Relaxed point defects in MnPt3 (I4/mmm)

Each is one defect in a periodic cell, named by the atoms that it adds and removes. Nearby atoms may have rearranged, and its site needn't be the most stable one. Unless it was free, the lattice is the bulk crystal's, which may come from another functional.

One Pt vacancy (Mn16Pt47, net moment 0.9 μB), relaxed in r2SCAN:
63
Lattice="7.816 7.816 0 -7.816 0 -7.8682 -15.6321 15.6321 -15.7365" pbc="T T T"
Pt -17.583 11.712 -17.711
Pt -15.632 13.673 -17.708
Pt -13.673 15.632 -17.708
Pt -11.712 17.583 -17.711
Pt -13.676 9.772 -15.731
Mn -15.632 11.724 -15.736
Pt -13.676 13.676 -15.742
Pt -9.772 13.676 -15.731
Mn -11.724 15.632 -15.736
Pt -13.676 17.588 -15.742
Pt -9.772 17.588 -15.731
Pt -9.772 21.492 -15.742
Pt -13.673 7.816 -13.765
Pt -11.712 9.767 -13.762
Pt -9.767 11.712 -13.762
Pt -11.736 13.681 -13.762
Pt -7.816 13.673 -13.765
Pt -9.775 15.632 -13.765
Pt -7.816 17.592 -13.765
Pt -5.865 19.552 -13.762
Pt -11.684 7.816 -11.802
Mn -9.712 9.712 -11.802
Pt -11.724 11.724 -11.802
Pt -7.816 11.684 -11.802
Mn -9.774 13.674 -11.802
Mn -5.858 13.674 -11.802
Pt -7.816 15.632 -11.802
Mn -5.858 17.59 -11.802
Pt -9.767 3.92 -9.843
Pt -7.816 5.892 -9.834
Pt -9.74 7.816 -9.834
Pt -5.892 7.816 -9.834
Pt -7.816 9.74 -9.834
Pt -3.92 9.767 -9.843
Pt -5.865 11.712 -9.843
Pt -3.896 13.681 -9.843
Mn -7.816 3.908 -7.868
Pt -5.86 5.86 -7.863
Mn -7.816 7.816 -7.87
Mn -3.908 7.816 -7.868
Mn 0 7.816 -7.866
Pt -1.956 9.772 -7.874
Mn -3.908 11.724 -7.868
Pt -3.92 1.951 -5.894
Pt -1.951 3.92 -5.894
Pt -3.896 5.865 -5.894
Pt 0 5.892 -5.902
Pt -1.924 7.816 -5.902
Pt 1.924 7.816 -5.902
Pt 0 9.74 -5.902
Pt 1.951 11.712 -5.894
Mn -1.958 1.958 -3.934
Pt -3.908 3.908 -3.934
Pt 0 3.948 -3.934
Mn -1.896 5.92 -3.934
Mn 1.896 5.92 -3.934
Pt 3.868 7.816 -3.934
Mn 1.896 9.712 -3.934
Pt 0 1.959 -1.971
Pt 1.951 3.92 -1.975
Pt 3.896 5.865 -1.975
Pt 5.857 7.816 -1.971
Mn 3.908 3.908 0
